Relaxed surfaces of Ba12Zn12TiZrS28 (I4/m)

Miller indices refer to the conventional cell with roughly a = 16.2 Å, c = 9.7 Å. A slab's termination, or an adsorbate's site, needn't be the most stable one. Unless it was free, the lattice is the bulk crystal's, which may come from another functional.

A (110) slab (12 Ba, 28 S, 1 Ti, 12 Zn and 1 Zr atoms), relaxed in r2SCAN with the first 23 atoms held:
54
Lattice="9.7842 0 0 4.8921 11.6019 0 0 0 27.3412" pbc="T T F"
Zr 0 0 11.849
S 2.503 0 11.849
Ti 4.892 0 11.849
S 7.281 0 11.849
S 4.892 2.511 11.84
S 9.784 2.608 11.849
S 4.892 8.994 11.849
S 9.784 9.091 11.858
Ba 4.892 5.774 12.323
S 7.744 5.856 13.747
S 11.825 5.856 13.747
Ba 2.459 2.275 14.127
Ba 7.325 2.275 14.127
Ba 7.351 9.323 14.124
Ba 12.217 9.323 14.124
S 4.892 0.009 14.36
S 0 0 14.457
Zn 9.784 5.837 14.931
S 4.892 4.01 15.444
S 4.892 7.653 15.503
Zn 3.423 5.833 15.585
Zn 6.361 5.833 15.585
S 9.784 3.654 15.798
S 4.892 8.324 7.685
S 9.784 3.926 7.935
Zn 8.432 5.73 8.246
Zn 11.136 5.73 8.246
S 9.784 7.553 8.206
Zn 4.892 6.497 8.796
S 9.784 0.085 9.319
S 4.892 0.065 9.405
Ba 7.249 9.381 9.452
Ba 12.32 9.381 9.452
Ba 2.379 2.248 9.661
Ba 7.405 2.248 9.661
S 3.013 5.503 9.739
S 6.771 5.503 9.739
Ba 9.784 5.908 11.41
S 9.784 7.892 16.19
Zn 4.892 2.767 17.29
Zn 4.892 8.788 17.446
Ba 9.784 11.036 17.424
S 2.901 1.817 17.49
S 6.883 1.817 17.49
Zn 7.94 7.614 17.557
Zn 11.628 7.614 17.557
Ba 9.784 0.687 17.71
Zn 8.306 3.792 17.813
Zn 11.262 3.792 17.813
S 2.809 5.665 17.814
S 6.976 5.665 17.814
S 6.935 9.616 17.88
S 12.633 9.616 17.88
S 9.784 3.222 19.412

A (100) slab (24 Ba, 56 S, 2 Ti, 24 Zn and 2 Zr atoms), relaxed in r2SCAN with the first 40 atoms held:
108
Lattice="9.7842 0 0 0 16.4075 0 0 0 31.5758" pbc="T T F"
Zn 1.469 14.925 13.124
Zn 8.315 14.925 13.124
Zn 3.423 1.438 13.168
Zn 6.361 1.438 13.168
S 0 6.36 13.53
S 4.892 6.434 13.468
S 0 10.048 13.53
S 4.892 9.986 13.456
Zn 0 1.897 13.635
Zn 4.892 14.459 13.583
S 2.852 13.609 14.407
S 6.933 13.609 14.407
S 4.892 0.209 14.514
S 2.041 2.721 14.485
S 7.744 2.721 14.485
S 0 16.115 14.512
Ba 2.459 8.201 14.905
Ba 7.325 8.201 14.905
Ba 4.892 3.786 15.434
Ba 0 12.66 15.472
Ba 0 4.418 16.142
Ba 4.892 11.951 16.104
Ba 2.433 0.003 16.67
Ba 7.351 0.003 16.67
S 2.852 5.482 17.091
S 6.933 5.482 17.091
S 0 7.995 17.062
S 4.892 8.497 17.064
S 2.041 11.003 17.168
S 7.744 11.003 17.168
Zn 4.892 6.307 17.941
S 4.892 1.844 18.045
Zn 0 10.152 17.993
S 4.892 14.563 18.046
S 0 1.77 18.108
S 0 14.626 18.12
Zn 1.469 6.766 18.407
Zn 8.315 6.766 18.407
Zn 3.423 9.686 18.452
Zn 6.361 9.686 18.452
Ba 4.892 13.04 8.064
Ba 0 3.581 8.262
S 0 0.321 8.761
Ba 2.516 8.316 8.798
Ba 7.269 8.316 8.798
S 4.892 16.261 8.794
S 2.067 13.536 8.983
S 7.717 13.536 8.983
S 2.828 3.019 9.066
S 6.957 3.019 9.066
S 4.892 10.25 9.22
Zn 0 14.435 9.497
Zn 4.892 2.098 9.587
S 0 6.36 9.678
S 0 9.909 9.833
S 4.892 6.655 9.981
Zn 1.526 1.403 10.125
Zn 8.258 1.403 10.125
Zn 3.369 15.09 10.096
Zn 6.415 15.09 10.096
S 4.892 13.667 11.37
S 0 2.788 11.451
Ba 2.471 11.605 11.589
Ba 7.313 11.605 11.589
S 2.434 0.019 11.699
S 7.35 0.019 11.699
Ba 2.412 4.871 11.659
Ba 7.373 4.871 11.659
S 2.524 8.283 11.75
S 7.26 8.283 11.75
Zr 0 8.287 11.787
Ti 4.892 8.048 11.931
S 0 13.596 11.901
S 4.892 2.865 12.024
Ti 0 0.155 19.645
S 0 5.339 19.552
S 4.892 11.015 19.675
S 2.368 16.328 19.826
Zr 4.892 16.324 19.789
S 7.416 16.328 19.826
Ba 2.48 3.333 19.916
Ba 7.304 3.333 19.916
S 2.458 8.185 19.877
S 7.326 8.185 19.877
Ba 2.421 13.006 19.987
Ba 7.363 13.006 19.987
S 4.892 5.416 20.125
S 0 10.944 20.206
Zn 3.366 6.801 21.451
Zn 6.418 6.801 21.451
Zn 1.523 9.521 21.479
Zn 8.261 9.521 21.479
S 0 1.549 21.595
S 4.892 14.702 21.743
S 4.892 1.844 21.898
Zn 0 6.106 21.989
Zn 4.892 10.176 22.079
S 0 14.362 22.356
S 2.064 5.185 22.51
S 7.72 5.185 22.51
S 2.825 11.075 22.593
S 6.959 11.075 22.593
S 4.892 7.882 22.814
S 0 8.35 22.782
Ba 2.376 16.295 22.778
Ba 7.408 16.295 22.778
Ba 4.892 4.622 23.314
Ba 0 11.571 23.512

A (110) slab (12 Ba, 28 S, 1 Ti, 12 Zn and 1 Zr atoms), relaxed in r2SCAN with the first 23 atoms held:
54
Lattice="9.7842 0 0 4.8921 11.6019 0 0 0 25.9781" pbc="T T F"
S 4.892 0.009 10.885
S 0 0 10.982
Zn 9.784 5.837 11.455
S 4.892 4.01 11.969
S 4.892 7.653 12.027
Zn 3.423 5.833 12.11
Zn 6.361 5.833 12.11
S 9.784 3.654 12.323
S 9.784 8.006 12.384
S 2.852 1.898 14.12
S 6.933 1.898 14.12
Zn 4.892 3.082 14.138
Zn 8.315 3.736 14.143
Zn 11.253 3.736 14.143
Ba 9.784 11.128 14.148
Ba 9.784 0.474 14.202
S 2.446 5.801 14.175
S 7.338 5.801 14.175
Zn 8.315 7.866 14.206
Zn 11.253 7.866 14.206
Zn 4.892 8.52 14.211
S 6.933 9.704 14.23
S 12.636 9.704 14.23
Ba 9.784 5.649 7.983
S 2.501 0.028 8.237
S 7.283 0.028 8.237
S 9.784 9.191 8.343
S 4.892 2.534 8.409
S 9.784 2.603 8.355
S 4.892 8.986 8.407
Zr 4.892 11.564 8.565
Ti 9.784 11.6 8.626
Ba 4.892 5.705 8.909
S 7.736 5.845 10.176
S 11.832 5.845 10.176
Ba 2.442 2.321 10.439
Ba 7.342 2.321 10.439
Ba 7.374 9.272 10.408
Ba 12.195 9.272 10.408
S 9.784 3.559 15.954
S 9.784 7.942 16.044
S 4.892 3.958 16.282
Zn 3.394 5.781 16.37
Zn 6.39 5.781 16.37
S 4.892 7.608 16.36
Zn 9.784 5.733 17.222
S 4.892 0.006 17.352
Ba 2.491 2.257 17.352
Ba 7.293 2.257 17.352
Ba 7.293 9.409 17.372
Ba 12.276 9.409 17.372
S 4.892 11.587 17.399
S 7.724 5.656 18.168
S 11.844 5.656 18.168

A (321) slab (36 Ba, 84 S, 3 Ti, 36 Zn and 3 Zr atoms), relaxed in r2SCAN with the first 93 atoms held:
162
Lattice="12.5911 0 0 3.0874 25.3494 0 0 0 31.3382" pbc="T T F"
S 3.576 17.927 12.204
Ti 10.69 9.318 12.282
S 5.214 0.709 12.36
S 12.591 4.116 12.537
S 7.844 22.291 12.497
Zn 14.168 16.753 12.643
S 13.004 10.181 12.736
Zn 14.74 22.949 12.733
S 2.387 14.545 12.838
Ba 9.54 5.496 12.877
Ba 3.419 11.529 12.887
Ba 5.735 15.595 12.955
S 9.225 2.24 13.08
S 9.762 11.275 13.289
S 11.284 23.996 13.313
Zn 9.001 24.069 13.387
Ba 5.425 24.173 13.373
Zn 12.834 19.855 13.504
Ba 1.144 7.071 13.683
Ba 9.93 17.169 13.761
S 15.038 25.038 13.788
Zn 5.887 4.39 13.947
S 6.387 12.425 13.881
S 10.583 20.364 13.924
Zn 9.719 0.176 14.065
S 4.187 8.763 14.13
S 3.639 5.002 14.169
S 6.897 18.486 14.177
Zr 8.79 13.326 14.345
S 10.682 8.165 14.513
S 13.94 21.649 14.52
Zn 4.773 1.126 14.625
S 13.392 17.889 14.56
Zn 11.693 22.262 14.743
S 6.996 6.287 14.766
S 11.193 14.226 14.809
S 2.541 1.614 14.902
Ba 7.649 9.482 14.929
Ba 3.844 19.581 15.006
Zn 4.745 6.796 15.186
Ba 12.154 2.479 15.316
Zn 8.578 2.582 15.303
S 6.296 2.655 15.376
S 7.817 15.377 15.401
S 8.355 24.411 15.61
Ba 11.845 11.057 15.735
Ba 14.16 15.122 15.803
Ba 8.04 21.155 15.813
S 2.601 12.106 15.851
Zn 2.839 3.703 15.957
Zn 3.411 9.899 16.047
S 4.575 16.47 15.954
S 9.735 4.361 16.193
S 4.988 22.535 16.152
S 9.278 0.593 16.33
Ti 6.889 17.334 16.408
S 1.412 8.725 16.486
S 0.956 4.957 16.623
S 8.789 12.132 16.664
Zn 10.367 24.768 16.769
Zn 7.851 5.615 16.859
S 9.203 18.197 16.862
Ba 5.738 13.512 17.003
Ba 12.209 19.545 17.013
S 11.177 22.561 16.965
Ba 14.524 23.61 17.081
S 5.423 10.256 17.206
S 4.395 6.663 17.44
S 5.961 19.291 17.415
Zn 2.112 6.736 17.513
Ba 11.127 6.839 17.5
Zn 5.945 2.522 17.63
Ba 9.933 15.087 17.81
S 8.149 7.704 17.914
Ba 6.128 25.185 17.887
S 2.585 20.441 18.007
S 3.695 3.031 18.05
Zn 2.085 12.406 18.073
Zn 5.918 8.191 18.191
S 12.599 1.152 18.303
S 12.428 13.018 18.296
S 12.976 16.778 18.256
Zr 4.988 21.342 18.471
S 7.052 4.316 18.647
S 6.881 16.181 18.639
S 6.504 0.555 18.686
Zn 13.562 9.142 18.751
Zn 4.804 4.928 18.869
S 3.194 14.303 18.892
S 7.391 22.242 18.935
S 11.331 9.629 19.028
Ba 9.547 2.247 19.133
Ba 3.848 17.498 19.055
S 12.608 6.889 8.197
Ba 9.771 7.676 8.96
Zn 4.016 11.946 9.583
S 1.791 12.492 9.627
S 10.186 4.787 9.832
Ba 1.272 9.207 9.824
S 10.653 10.46 10.13
Zr 12.456 5.492 10.227
S 5.14 13.85 10.177
S 4.688 9.952 10.251
Zn 2.94 14.143 10.693
S 9.337 19.019 10.721
S 2.432 6.18 10.766
Zn 11.582 18.497 10.85
Ba 7.561 11.616 11.019
S 13 20.265 11.185
S 12.296 16.454 11.309
S 11.671 7.414 11.429
Zn 2.569 19.82 11.516
Ba 6.304 19.763 11.489
Ba 5.302 7.232 11.618
S 6.271 4.178 11.694
Ba 11.851 13.26 11.714
S 3.831 21.772 11.74
S 8.313 8.441 11.76
Ba 2.968 3.319 11.863
Zn 9.481 20.806 12.03
S 8.743 14.494 12.102
Zn 7.062 2.125 12.348
Ba 8.23 10.468 19.306
Zn 13.527 14.819 19.441
S 3.995 23.393 19.432
Zn 4.529 10.502 19.542
S 2.294 10.799 19.673
S 1.387 7.018 19.751
Zn 11.436 11.716 19.808
Ba 8.124 19.175 19.823
Ba 1.298 3.615 19.918
Ba 10.363 23.161 19.874
S 11.348 20.031 19.997
S 13.305 24.447 20.035
S 5.924 12.344 20.28
Zn 12.19 17.779 20.335
Zn 3.588 7.099 20.498
S 5.341 8.542 20.471
Ti 12.583 0.076 20.643
S 5.055 20.153 20.715
Zn 4.307 13.821 20.778
S 2.395 0.762 20.929
S 10.158 16.629 20.92
S 9.856 12.852 20.96
Ba 14.545 21.331 21.031
Ba 5.116 2.012 21.107
S 4.063 4.934 21.074
Ba 7.456 14.871 21.344
Zn 11.19 14.693 21.39
S 11.543 1.997 21.529
S 14.098 18.162 21.553
S 13.375 14.344 21.708
Ba 6.083 23.008 21.771
Zn 2.209 16.114 22.02
S 4.439 15.593 22.117
Zn 10.867 20.586 22.117
S 8.699 21.184 22.547
S 3.156 24.022 22.547
S 9.708 25.046 22.578
Ba 12.931 25.044 22.992
Zn 9.991 22.941 23.213
S 12.119 22.04 23.315
